Relaxed point defects in Li6TaSb17O48 (P1)

Each is one defect in a periodic cell, named by the atoms that it adds and removes. Nearby atoms may have rearranged, and its site needn't be the most stable one. Unless it was free, the lattice is the bulk crystal's, which may come from another functional.

Ta in place of one O atom (Li12O95Sb34Ta3, charge +7), loosely relaxed in r2SCAN:
144
Lattice="4.4961 0.0017 10.2223 11.2711 -0.0053 -0.0097 -0.0067 14.183 0.0052" pbc="T T T"
Sb 2.802 7.15 0.001
Li 0.043 9.527 0.047
Li 5.636 9.457 0.017
Sb 2.849 11.791 0.015
Li 0.073 14.044 0.016
Sb 8.563 2.319 0.106
Li 5.55 4.811 0.06
Li 0.035 4.868 0.054
Sb 8.487 7.202 0.082
O 1.267 1.5 0.735
O 3.965 5.726 0.746
O 4.033 1.02 0.833
O 6.943 1.529 0.818
O 9.621 5.729 0.789
O 3.961 10.406 0.818
O 9.603 10.419 0.797
O 6.869 11.012 0.813
O 9.756 1.011 0.898
O 1.273 6.278 0.895
O 6.935 6.289 0.872
O 1.238 11.056 0.857
O 2.723 3.406 1.725
O 5.523 3.819 1.732
O 11.145 3.782 1.761
O 2.76 8.106 1.816
O 8.402 8.134 1.845
O 5.521 8.552 1.823
O 8.414 12.806 1.784
O 2.78 12.85 1.8
O 5.56 13.303 1.801
O 8.47 3.324 1.904
O 11.155 8.56 1.852
O 11.28 13.399 1.892
Sb 1.073 2.401 2.414
Sb 4.058 4.863 2.445
Sb 4.053 0.072 2.523
Sb 6.609 2.442 2.506
Sb 9.718 4.89 2.516
Sb 6.662 11.883 2.548
Sb 9.653 14.149 2.548
Sb 6.694 7.224 2.59
Sb 12.348 7.229 2.595
Sb 4.028 9.555 2.559
Sb 9.678 9.611 2.557
Sb 12.373 11.917 2.596
O 7.976 0.942 3.293
O 2.309 1.037 3.309
O 5.21 1.447 3.344
O 5.245 6.143 3.312
O 2.32 10.479 3.35
O 7.956 10.499 3.317
O 5.171 10.931 3.316
O 10.816 11.007 3.3
O 2.424 5.698 3.379
O 8.073 5.701 3.381
O 10.926 6.129 3.384
O 10.793 1.612 3.481
Li 8.814 2.41 3.944
O 12.502 3.355 4.16
O 4.039 3.819 4.167
O 7.046 3.228 4.262
O 6.798 8.036 4.334
O 3.841 8.676 4.309
O 9.474 8.727 4.293
O 6.746 12.751 4.298
O 12.396 12.823 4.349
O 3.899 13.434 4.303
O 9.542 13.403 4.346
O 9.719 3.949 4.432
O 12.428 8.005 4.363
Li 10.585 7.369 5.032
Li 5.151 2.294 5.135
Sb 2.634 4.696 5.07
Li 5.089 7.248 5.091
Sb 2.256 9.484 5.127
Sb 7.872 9.517 5.098
Li 5.065 11.768 5.12
Sb 7.875 14.084 5.079
Sb 2.305 14.162 5.094
Sb 7.891 4.787 5.166
Li 10.745 11.744 5.151
Ta 11.097 2.632 5.322
O 9.222 1.578 5.766
O 11.935 1 5.937
O 3.26 1.523 5.911
O 6.272 5.48 5.934
O 11.912 10.22 5.933
O 6.286 10.286 5.94
O 3.338 10.93 5.919
O 9.022 10.889 5.918
O 6.443 0.861 5.991
O 9.084 6.081 5.99
O 3.301 6.18 6.007
O 12.664 3.999 6.4
O 4.581 3.496 6.885
O 7.757 3.669 6.862
O 4.969 8.021 6.913
O 7.806 8.475 6.876
O 13.462 8.47 6.921
O 10.616 12.743 6.915
O 4.91 12.786 6.882
O 7.887 13.191 6.884
O 13.418 13.3 6.897
O 10.518 3.358 7.036
O 10.636 7.906 6.953
Sb 3.524 2.117 7.739
Sb 8.95 2.255 7.651
Ta 5.989 4.717 7.718
Sb 9.015 7.093 7.665
Sb 3.465 7.157 7.725
Sb 6.126 9.409 7.689
Sb 11.749 9.36 7.687
Sb 3.456 11.735 7.67
Sb 9.119 11.701 7.667
Sb 6.187 13.998 7.687
Sb 11.737 14.059 7.761
Ta 11.72 4.741 8.067
O 10.25 0.964 8.34
O 4.747 0.893 8.45
O 7.358 6.111 8.434
O 13.043 6.105 8.42
O 10.253 10.331 8.422
O 4.62 10.386 8.421
O 7.407 10.811 8.437
O 13.011 10.835 8.414
O 7.437 1.266 8.464
O 13.016 1.387 8.454
O 4.598 5.738 8.454
O 10.211 5.671 8.47
O 14.476 3.227 9.315
O 6.22 3.641 9.255
O 8.917 3.187 9.361
O 8.892 7.945 9.409
O 6.149 8.509 9.418
O 11.823 8.492 9.426
O 8.911 12.627 9.384
O 14.513 12.657 9.376
O 6.197 13.167 9.416
O 14.551 7.973 9.457
O 11.822 13.249 9.484
O 11.843 3.763 9.581
Sb 7.377 2.348 10.213
Sb 12.953 11.787 10.21
Li 10.099 14.125 10.207

Ta in place of one O atom (Li12O95Sb34Ta3, charge -1), loosely relaxed in r2SCAN:
144
Lattice="4.4961 0.0017 10.2223 11.2711 -0.0053 -0.0097 -0.0067 14.183 0.0052" pbc="T T T"
Sb 2.857 2.339 0.046
Li 5.654 4.705 0
Li 11.246 4.831 0
Li 5.628 9.451 -0.001
Sb 2.826 11.815 0.03
Li 11.241 14.11 0.007
Li 5.618 14.161 0.03
Sb 8.524 2.366 0.064
O 9.601 0.908 0.795
O 4.093 5.828 0.809
O 6.91 6.221 0.845
O 1.273 6.28 0.759
O 9.54 10.431 0.795
O 3.99 10.456 0.837
O 1.249 10.909 0.79
O 6.85 10.97 0.836
O 3.979 0.952 0.864
O 6.931 1.539 0.867
O 1.239 1.601 0.868
O 9.645 5.858 0.88
O 2.788 3.556 1.59
O 11.031 3.864 1.686
O 8.277 8.146 1.738
O 2.679 8.21 1.687
O 8.386 3.404 1.832
O 5.567 3.781 1.772
O 5.453 8.465 1.772
O 11.054 8.494 1.762
O 2.672 12.818 1.801
O 8.319 12.821 1.768
O 5.466 13.226 1.805
O 11.104 13.176 1.783
Sb 12.321 7.231 2.443
Sb 9.631 0.018 2.516
Sb 12.237 2.569 2.533
Sb 4.063 4.795 2.464
Sb 9.636 4.866 2.535
Sb 4.016 9.523 2.538
Sb 9.549 9.524 2.492
Sb 12.254 11.778 2.495
Sb 4.03 0.079 2.615
Sb 6.703 2.428 2.591
Sb 6.656 7.146 2.557
Sb 6.65 11.884 2.56
O 2.497 5.974 3.144
O 10.744 1.426 3.189
O 5.256 6.076 3.343
O 11.009 6.071 3.349
O 2.305 10.37 3.305
O 7.929 10.465 3.338
O 5.21 10.832 3.331
O 10.777 10.771 3.264
O 7.991 1.006 3.366
O 2.591 1.208 3.354
O 5.297 1.377 3.384
O 8.019 5.796 3.361
O 3.8 3.837 4.122
O 3.823 8.569 4.241
O 9.396 8.571 4.212
O 6.807 3.343 4.308
O 9.526 3.975 4.293
O 12.453 7.901 4.309
O 6.693 8.057 4.271
O 12.278 12.451 4.262
O 6.721 12.761 4.294
O 3.832 13.2 4.253
O 9.448 13.31 4.274
Li 10.213 2.258 4.849
Ta 2.321 2.689 4.971
Sb 13.149 5.371 4.96
Sb 7.914 4.732 5.144
Li 5.07 7.078 5.113
Li 10.588 7.208 5.091
Sb 2.272 9.411 5.112
Sb 7.848 9.406 5.098
Li 10.632 11.681 5.094
Li 5.071 11.771 5.123
Sb 7.868 14.113 5.121
Sb 13.408 13.781 5.152
O 11.957 2.121 5.342
Li 5.339 2.303 5.252
O 9.029 6.128 5.944
O 3.335 6.221 5.92
O 6.292 10.239 5.947
O 11.94 10.203 5.9
O 8.997 10.732 5.932
O 6.319 0.773 5.975
O 9.008 1.307 5.96
O 3.49 1.541 6.038
O 6.351 5.529 5.96
O 3.475 10.679 5.953
O 11.76 5.824 6.214
O 7.82 3.683 6.875
O 13.465 3.661 6.903
O 4.902 8.017 6.901
O 10.477 8.106 6.87
O 7.745 8.368 6.863
O 13.374 8.392 6.884
O 4.972 12.67 6.949
O 10.452 12.661 6.862
O 13.479 12.827 6.923
O 7.749 13.092 6.891
O 4.962 3.332 6.982
O 10.5 3.332 7.046
Sb 11.605 14.146 7.619
Sb 9.014 2.243 7.682
Ta 6.07 4.685 7.722
Sb 9.088 7.026 7.665
Sb 3.405 7.067 7.687
Sb 6.118 9.334 7.678
Sb 11.722 9.374 7.674
Sb 3.482 11.637 7.686
Sb 9.043 11.672 7.653
Sb 6.104 14.046 7.715
Sb 3.508 2.339 7.838
Ta 11.692 4.603 7.753
O 4.632 5.717 8.386
O 4.656 0.903 8.47
O 10.1 0.908 8.535
O 7.36 1.306 8.479
O 10.292 5.699 8.46
O 13.117 6.044 8.503
O 7.466 6.077 8.464
O 4.65 10.317 8.469
O 10.268 10.379 8.456
O 7.389 10.748 8.465
O 13.041 10.674 8.48
O 13.152 1.426 8.557
O 6.261 3.702 9.323
O 8.887 3.183 9.398
O 8.897 8.002 9.358
O 14.5 7.984 9.397
O 6.156 8.416 9.375
O 11.73 8.395 9.359
O 14.539 12.545 9.42
O 8.866 12.61 9.382
O 6.153 13.17 9.446
O 11.758 13.186 9.372
O 14.623 3.279 9.523
O 11.917 3.77 9.457
Sb 7.374 7.115 10.196
Sb 12.93 7.108 10.199
Li 15.73 9.434 10.2
Sb 12.889 11.824 10.171

Ta in place of one O atom (Li12O95Sb34Ta3, charge +4, atomic moments summing to 0.9 μB), loosely relaxed in r2SCAN:
144
Lattice="4.4961 0.0017 10.2223 11.2711 -0.0053 -0.0097 -0.0067 14.183 0.0052" pbc="T T T"
Sb 2.887 2.407 0.015
Li 0.179 3.814 0.019
Li 5.639 4.696 0.005
Ta 11.263 9.527 -0.006
Li 5.673 9.59 0.022
Li 0.128 0.255 0.082
Sb 2.955 7.091 0.063
O 9.582 0.95 0.766
O 3.911 0.953 0.804
O 6.859 1.593 0.833
O 1.192 1.75 0.774
O 4.032 5.705 0.85
O 9.56 5.815 0.794
O 9.723 10.281 0.801
O 3.895 10.476 0.809
O 1.163 10.957 0.78
O 6.964 11.1 0.806
O 1.336 6.321 0.88
O 6.815 6.317 0.857
O 8.404 3.431 1.747
O 2.648 12.845 1.741
O 11.089 13.234 1.725
O 2.77 3.432 1.791
O 5.545 3.829 1.793
O 11.17 3.903 1.83
O 2.764 8.158 1.803
O 8.377 8.152 1.783
O 11.224 8.529 1.773
O 5.508 8.589 1.8
O 8.305 12.954 1.844
O 5.436 13.259 1.751
Sb 9.644 0.124 2.534
Sb 9.641 4.878 2.525
Sb 6.684 11.98 2.543
Sb 4.042 0.128 2.55
Sb 6.721 2.491 2.581
Sb 12.337 2.517 2.577
Sb 4.082 4.805 2.582
Sb 6.656 7.218 2.6
Sb 9.617 9.509 2.642
Sb 4.038 9.612 2.556
Sb 12.295 11.976 2.593
Sb 1.174 7.143 2.675
O 10.844 1.479 3.25
O 2.317 1.066 3.258
O 7.988 1.095 3.33
O 5.22 1.473 3.302
O 7.978 5.818 3.329
O 5.189 6.21 3.348
O 10.828 6.265 3.263
O 7.983 10.503 3.308
O 2.303 10.553 3.303
O 5.223 10.945 3.306
O 10.825 10.883 3.267
O 2.386 5.736 3.369
O 3.733 13.397 4.249
O 6.751 3.408 4.293
O 12.391 3.358 4.309
O 3.872 3.906 4.309
O 9.489 3.991 4.264
O 6.72 8.125 4.311
O 12.37 8.14 4.295
O 9.448 8.624 4.337
O 3.803 8.732 4.292
O 6.709 12.848 4.281
O 12.285 12.878 4.279
O 9.452 13.418 4.276
Sb 13.442 0.104 5.033
Sb 7.862 0.042 5.087
Li 5.089 2.37 5.108
Li 10.641 2.404 5.057
Sb 7.904 4.769 5.117
Li 5.087 7.115 5.123
Li 10.721 7.081 5.147
Sb 7.854 9.516 5.086
Sb 13.501 9.555 5.103
Li 5.042 11.876 5.077
Li 10.644 11.88 5.083
Sb 2.293 4.691 5.155
O 6.301 0.875 5.945
O 11.872 0.95 5.86
O 3.366 1.435 5.851
O 8.993 1.433 5.881
O 3.434 6.13 5.896
O 6.27 10.311 5.925
O 11.89 10.305 5.894
O 3.376 10.912 5.948
O 8.99 10.878 5.891
O 6.338 5.579 5.962
O 12.017 5.551 5.953
O 9.038 6.146 5.959
O 4.999 12.732 6.842
O 10.524 12.787 6.838
O 13.31 13.293 6.793
O 10.488 3.369 6.915
O 13.447 3.725 6.902
O 7.771 3.766 6.885
O 10.563 8.043 6.929
O 7.787 8.471 6.875
O 13.423 8.5 6.879
O 7.774 13.195 6.876
O 4.882 3.335 6.992
O 4.927 8.065 6.951
Sb 11.624 0.032 7.572
Sb 3.368 2.25 7.602
Sb 8.972 2.322 7.596
Sb 3.355 7.073 7.556
Sb 6.176 9.383 7.618
Sb 9.058 11.789 7.605
Sb 3.335 11.949 7.587
Ta 6.003 4.706 7.664
Ta 11.628 4.664 7.66
Sb 9.056 7.064 7.668
Sb 11.689 9.454 7.664
Sb 6.087 14.118 7.663
O 4.53 0.861 8.374
O 10.173 1.011 8.365
O 12.975 1.354 8.4
O 10.266 5.731 8.434
O 4.579 5.775 8.409
O 13.05 6.21 8.449
O 10.173 10.414 8.402
O 7.344 10.811 8.441
O 12.944 10.802 8.403
O 7.344 1.364 8.462
O 7.378 6.194 8.482
O 4.619 10.318 8.487
O 6.323 3.8 9.328
O 11.911 3.775 9.326
O 8.869 12.692 9.339
O 11.655 13.351 9.308
O 14.528 3.102 9.358
O 8.937 3.187 9.375
O 8.89 8.031 9.394
O 11.813 8.56 9.415
O 6.088 13.187 9.406
O 14.62 7.974 9.467
O 6.123 8.52 9.491
Li 15.592 6.36 10.141
Sb 12.906 12.102 10.12
Li 10.09 0.108 10.182
Sb 12.933 2.35 10.205
Sb 12.826 7.136 10.208
Sb 7.338 11.899 10.198

Ta in place of one O atom (Li12O95Sb34Ta3, charge +6, atomic moments summing to 0.8 μB), loosely relaxed in r2SCAN:
144
Lattice="4.4961 0.0017 10.2223 11.2711 -0.0053 -0.0097 -0.0067 14.183 0.0052" pbc="T T T"
Sb 2.878 2.37 0.013
Li 0.059 4.868 0.049
Li 0.061 9.531 0.039
Li 5.636 9.452 0.004
Sb 2.85 11.816 0.011
Li 0.054 14.069 0.011
Sb 8.557 2.299 0.114
Li 5.547 4.824 0.059
Sb 8.49 7.182 0.063
O 1.264 1.5 0.744
O 4.022 1.016 0.828
O 6.935 1.511 0.838
O 3.963 5.713 0.78
O 9.619 5.716 0.784
O 1.247 6.33 0.822
O 3.98 10.444 0.815
O 9.602 10.425 0.791
O 6.867 11.004 0.82
O 1.245 11.059 0.848
O 9.747 0.996 0.904
O 6.933 6.286 0.86
O 11.128 3.763 1.747
O 2.713 3.388 1.766
O 5.497 3.822 1.772
O 8.404 8.131 1.828
O 2.751 8.156 1.762
O 5.523 8.549 1.815
O 11.15 8.589 1.827
O 8.403 12.804 1.786
O 2.769 12.863 1.794
O 5.558 13.316 1.816
O 8.46 3.312 1.906
O 11.266 13.386 1.889
Sb 12.324 2.384 2.421
Sb 4.042 0.085 2.526
Sb 6.599 2.444 2.519
Sb 4.033 4.869 2.509
Sb 9.718 4.879 2.517
Sb 12.348 7.255 2.537
Sb 4.027 9.554 2.539
Sb 9.665 9.613 2.547
Sb 6.698 7.218 2.583
Sb 6.655 11.882 2.552
Sb 12.368 11.913 2.588
Sb 9.646 14.145 2.562
O 2.407 5.844 3.229
O 7.954 0.934 3.309
O 2.293 1.018 3.323
O 5.268 6.142 3.325
O 10.929 6.142 3.344
O 2.323 10.484 3.343
O 7.957 10.497 3.318
O 5.17 10.921 3.315
O 10.809 11.003 3.291
O 5.161 1.489 3.351
O 8.075 5.702 3.369
O 10.76 1.561 3.472
Li 8.791 2.397 3.977
O 12.388 3.336 4.168
O 7.017 3.241 4.27
O 3.797 3.995 4.269
O 6.81 8.041 4.327
O 12.432 8.014 4.331
O 3.844 8.672 4.291
O 9.487 8.728 4.284
O 6.734 12.738 4.305
O 12.393 12.807 4.346
O 3.898 13.401 4.283
O 9.698 3.939 4.42
O 9.518 13.379 4.352
Li 10.598 7.364 5.011
Li 5.035 2.431 5.115
Sb 2.332 4.998 5.064
Li 5.117 7.21 5.109
Sb 2.263 9.477 5.117
Sb 7.888 9.507 5.105
Li 10.742 11.737 5.146
Li 5.071 11.753 5.123
Sb 2.318 14.126 5.101
Sb 7.858 14.071 5.094
Sb 7.911 4.79 5.162
Ta 11.093 2.559 5.347
O 9.214 1.556 5.776
O 11.945 0.939 5.94
O 3.308 1.445 5.904
O 6.312 5.495 5.947
O 11.925 10.227 5.927
O 6.312 10.296 5.944
O 3.35 10.915 5.923
O 9.031 10.894 5.916
O 6.431 0.868 5.984
O 9.107 6.096 5.96
O 3.504 6.171 6.048
O 12.855 3.707 6.598
O 4.732 3.398 6.938
O 7.781 3.673 6.863
O 10.646 7.924 6.928
O 4.997 8.061 6.919
O 7.84 8.477 6.881
O 13.466 8.456 6.906
O 4.904 12.788 6.881
O 10.608 12.751 6.91
O 7.867 13.197 6.9
O 13.408 13.257 6.901
O 10.512 3.36 7.013
Sb 3.466 2.159 7.69
Sb 8.946 2.262 7.662
Ta 5.995 4.694 7.712
Sb 9.057 7.065 7.658
Sb 3.507 7.162 7.721
Sb 6.156 9.419 7.694
Sb 11.758 9.359 7.677
Sb 3.463 11.729 7.674
Sb 9.117 11.713 7.666
Sb 6.144 14.043 7.689
Sb 11.74 14.045 7.772
Ta 11.8 4.659 8.066
O 10.252 0.966 8.336
O 4.68 0.907 8.436
O 10.288 5.644 8.405
O 7.412 6.101 8.427
O 13.075 6.078 8.414
O 10.269 10.347 8.415
O 4.644 10.399 8.429
O 7.422 10.826 8.441
O 13.02 10.822 8.417
O 7.412 1.294 8.47
O 13.009 1.344 8.473
O 4.639 5.744 8.467
O 14.44 3.233 9.298
O 6.251 3.691 9.308
O 8.932 3.18 9.377
O 8.942 7.92 9.405
O 6.196 8.52 9.409
O 11.831 8.481 9.411
O 8.915 12.646 9.382
O 14.503 12.657 9.378
O 6.186 13.184 9.409
O 14.556 7.974 9.45
O 11.797 13.225 9.49
O 11.819 3.731 9.617
Sb 7.33 7.134 10.202
Sb 12.947 11.783 10.211
Li 10.096 14.138 10.219

Ta in place of one Li atom (Li11O96Sb34Ta3, charge +4), loosely relaxed in r2SCAN:
144
Lattice="4.4961 0.0017 10.2223 11.2711 -0.0053 -0.0097 -0.0067 14.183 0.0052" pbc="T T T"
Li 0.022 0.056 0.013
Sb 2.836 2.347 0.014
Sb 8.492 2.337 0.007
Li 5.634 4.661 0.007
Sb 8.41 7.078 0.009
Ta 0.002 9.459 0.012
Li 5.628 9.452 -0.001
Sb 2.902 7.027 0.051
O 3.929 0.912 0.799
O 9.602 0.918 0.795
O 1.221 1.591 0.818
O 6.895 1.562 0.826
O 4.001 5.661 0.844
O 9.611 5.756 0.793
O 1.231 6.338 0.808
O 6.852 6.293 0.846
O 3.894 10.408 0.802
O 9.671 10.365 0.762
O 1.166 10.915 0.786
O 6.922 10.964 0.835
O 2.767 3.377 1.79
O 8.411 3.391 1.771
O 5.556 3.802 1.801
O 11.18 3.879 1.804
O 2.726 8.124 1.778
O 8.394 8.141 1.78
O 5.502 8.528 1.797
O 11.178 8.568 1.753
O 2.684 12.781 1.761
O 8.387 12.803 1.753
O 5.467 13.233 1.757
O 11.136 13.209 1.776
Sb 4.034 0.099 2.547
Sb 9.671 0.082 2.536
Sb 9.651 4.836 2.531
Sb 4.035 9.55 2.55
Sb 6.723 2.443 2.575
Sb 12.32 2.474 2.551
Sb 4.07 4.757 2.577
Sb 12.411 7.079 2.622
Sb 6.666 7.164 2.597
Sb 9.587 9.53 2.629
Sb 6.673 11.932 2.552
Sb 12.321 11.932 2.615
O 2.322 1.013 3.292
O 7.981 1.002 3.311
O 5.22 1.436 3.302
O 10.84 1.445 3.282
O 7.977 5.771 3.334
O 5.184 6.169 3.334
O 10.803 6.254 3.267
O 2.309 10.49 3.312
O 7.969 10.487 3.328
O 5.204 10.903 3.299
O 10.828 10.857 3.276
O 2.369 5.698 3.351
O 6.776 3.328 4.301
O 12.4 3.312 4.298
O 3.876 3.877 4.312
O 9.506 3.959 4.28
O 6.724 8.092 4.302
O 12.35 8.097 4.258
O 9.456 8.611 4.316
O 3.807 8.656 4.282
O 6.725 12.795 4.276
O 12.339 12.797 4.325
O 3.775 13.349 4.257
O 9.447 13.338 4.255
Sb 13.49 0.042 5.065
Li 5.09 2.325 5.115
Li 10.677 2.361 5.079
Sb 7.907 4.711 5.128
Li 10.713 7.038 5.142
Li 5.081 7.056 5.118
Sb 7.868 9.462 5.1
Sb 13.503 9.463 5.094
Li 10.676 11.836 5.106
Li 5.044 11.857 5.084
Sb 7.872 14.171 5.097
Sb 2.291 4.651 5.155
O 6.289 0.774 5.938
O 11.918 0.852 5.908
O 3.388 1.373 5.898
O 9.01 1.366 5.899
O 3.418 6.107 5.905
O 6.282 10.306 5.897
O 11.929 10.26 5.935
O 9.022 10.815 5.913
O 6.342 5.517 5.965
O 12.009 5.502 5.958
O 9.028 6.117 5.955
O 3.396 10.813 5.955
O 10.519 3.299 6.941
O 7.801 3.708 6.896
O 13.459 3.686 6.91
O 10.543 8.003 6.932
O 7.766 8.442 6.88
O 13.429 8.44 6.893
O 4.951 12.653 6.943
O 10.567 12.737 6.876
O 7.779 13.124 6.878
O 13.388 13.194 6.862
O 4.9 3.282 6.959
O 4.92 8.052 6.953
Sb 3.404 2.23 7.642
Sb 9.002 2.259 7.624
Sb 3.396 7.007 7.599
Sb 6.152 9.396 7.588
Sb 9.088 11.739 7.619
Sb 3.348 11.82 7.598
Sb 11.684 14.145 7.639
Ta 6.007 4.637 7.683
Ta 11.643 4.621 7.675
Sb 9.037 7.014 7.669
Sb 11.713 9.365 7.67
Sb 6.099 14.071 7.682
O 4.587 0.854 8.389
O 10.214 0.932 8.393
O 13.013 1.31 8.438
O 4.602 5.716 8.412
O 10.26 5.685 8.428
O 10.249 10.384 8.425
O 7.357 10.774 8.437
O 13.026 10.792 8.441
O 7.365 1.304 8.454
O 7.363 6.151 8.474
O 13.068 6.171 8.463
O 4.571 10.35 8.47
O 11.936 3.746 9.343
O 8.917 3.123 9.393
O 14.584 3.102 9.393
O 6.278 3.754 9.352
O 8.847 7.983 9.396
O 14.598 8.024 9.439
O 11.864 8.523 9.424
O 8.909 12.619 9.36
O 14.531 12.579 9.4
O 6.143 13.152 9.42
O 11.75 13.24 9.369
O 6.088 8.568 9.461
Li 10.123 0.071 10.208
Li 15.739 4.689 10.206
Sb 7.354 11.849 10.208
Sb 12.87 11.897 10.165

Ta in place of one Li atom (Li11O96Sb34Ta3, charge +3, atomic moments summing to 0.8 μB), loosely relaxed in r2SCAN:
144
Lattice="4.4961 0.0017 10.2223 11.2711 -0.0053 -0.0097 -0.0067 14.183 0.0052" pbc="T T T"
Li 0.023 0.058 0.012
Sb 2.838 2.347 0.013
Sb 8.49 2.338 0.008
Li 5.624 4.667 0.005
Sb 2.873 7.055 0.034
Sb 8.412 7.08 0.012
Ta -0.001 9.464 0.009
Li 5.628 9.452 -0.002
O 3.938 0.923 0.803
O 9.604 0.928 0.8
O 1.225 1.585 0.819
O 6.891 1.56 0.825
O 3.982 5.676 0.83
O 9.604 5.74 0.793
O 1.232 6.321 0.813
O 6.846 6.273 0.835
O 3.904 10.415 0.804
O 9.653 10.374 0.78
O 1.182 10.937 0.793
O 6.915 10.969 0.838
O 2.759 3.38 1.785
O 8.403 3.389 1.771
O 5.54 3.802 1.798
O 11.171 3.864 1.803
O 2.726 8.122 1.78
O 8.367 8.116 1.785
O 5.495 8.527 1.793
O 11.166 8.562 1.776
O 2.692 12.793 1.764
O 8.387 12.809 1.76
O 5.477 13.239 1.764
O 11.142 13.225 1.779
Sb 4.033 0.092 2.546
Sb 9.67 0.078 2.537
Sb 9.65 4.834 2.532
Sb 4.03 9.55 2.547
Sb 6.714 2.446 2.571
Sb 12.319 2.468 2.552
Sb 4.051 4.774 2.562
Sb 12.388 7.104 2.605
Sb 6.665 7.162 2.585
Sb 9.597 9.533 2.637
Sb 6.676 11.926 2.556
Sb 12.322 11.929 2.608
O 2.326 1.016 3.298
O 7.98 1.009 3.311
O 5.217 1.435 3.302
O 10.841 1.441 3.287
O 2.353 5.708 3.345
O 7.972 5.755 3.335
O 5.181 6.166 3.326
O 10.803 6.238 3.276
O 2.317 10.493 3.317
O 7.962 10.493 3.342
O 5.197 10.908 3.296
O 10.841 10.878 3.298
O 6.772 3.325 4.3
O 12.397 3.31 4.298
O 3.867 3.881 4.297
O 9.505 3.944 4.277
O 6.725 8.082 4.292
O 12.353 8.091 4.266
O 9.453 8.613 4.333
O 3.807 8.655 4.28
O 6.722 12.807 4.276
O 12.348 12.808 4.321
O 9.448 13.346 4.262
O 3.784 13.354 4.262
Sb 13.497 0.036 5.074
Li 5.084 2.331 5.111
Li 10.683 2.355 5.083
Sb 2.286 4.659 5.147
Sb 7.91 4.705 5.127
Li 5.078 7.048 5.113
Li 10.709 7.04 5.14
Sb 7.867 9.462 5.1
Sb 13.502 9.462 5.094
Li 10.68 11.843 5.112
Li 5.048 11.854 5.085
Sb 7.87 14.176 5.099
O 6.291 0.788 5.941
O 11.926 0.85 5.922
O 3.391 1.376 5.899
O 9.015 1.368 5.9
O 3.408 6.099 5.911
O 6.284 10.302 5.883
O 11.928 10.261 5.936
O 3.392 10.818 5.947
O 9.02 10.824 5.922
O 6.342 5.509 5.96
O 12 5.498 5.956
O 9.032 6.104 5.955
O 10.524 3.297 6.942
O 7.804 3.701 6.895
O 13.457 3.684 6.904
O 4.906 8.03 6.93
O 10.549 7.999 6.934
O 7.774 8.435 6.865
O 13.421 8.436 6.887
O 4.95 12.668 6.935
O 10.571 12.739 6.885
O 7.784 13.139 6.879
O 13.402 13.185 6.869
O 4.9 3.285 6.955
Sb 3.406 2.236 7.642
Sb 9.01 2.257 7.626
Sb 3.394 7.012 7.608
Sb 6.144 9.387 7.583
Sb 9.089 11.74 7.63
Sb 3.368 11.797 7.611
Ta 6.009 4.643 7.683
Ta 11.644 4.627 7.677
Sb 9.034 7.019 7.663
Sb 11.717 9.365 7.673
Sb 6.101 14.072 7.681
Sb 11.7 14.129 7.654
O 4.595 0.869 8.391
O 10.228 0.932 8.396
O 13.021 1.31 8.443
O 4.597 5.702 8.408
O 10.253 5.68 8.421
O 4.584 10.355 8.444
O 10.256 10.385 8.429
O 7.384 10.798 8.434
O 13.026 10.793 8.438
O 7.372 1.306 8.455
O 7.363 6.146 8.465
O 13.06 6.158 8.461
O 6.276 3.747 9.349
O 11.93 3.741 9.342
O 8.92 3.127 9.394
O 14.581 3.109 9.393
O 8.853 7.977 9.391
O 14.581 8.004 9.432
O 11.854 8.514 9.422
O 6.104 8.557 9.446
O 8.915 12.637 9.37
O 14.531 12.593 9.394
O 6.15 13.168 9.42
O 11.77 13.228 9.383
Li 10.132 0.064 10.21
Li 15.737 4.684 10.207
Sb 7.353 11.847 10.205
Sb 12.896 11.869 10.181
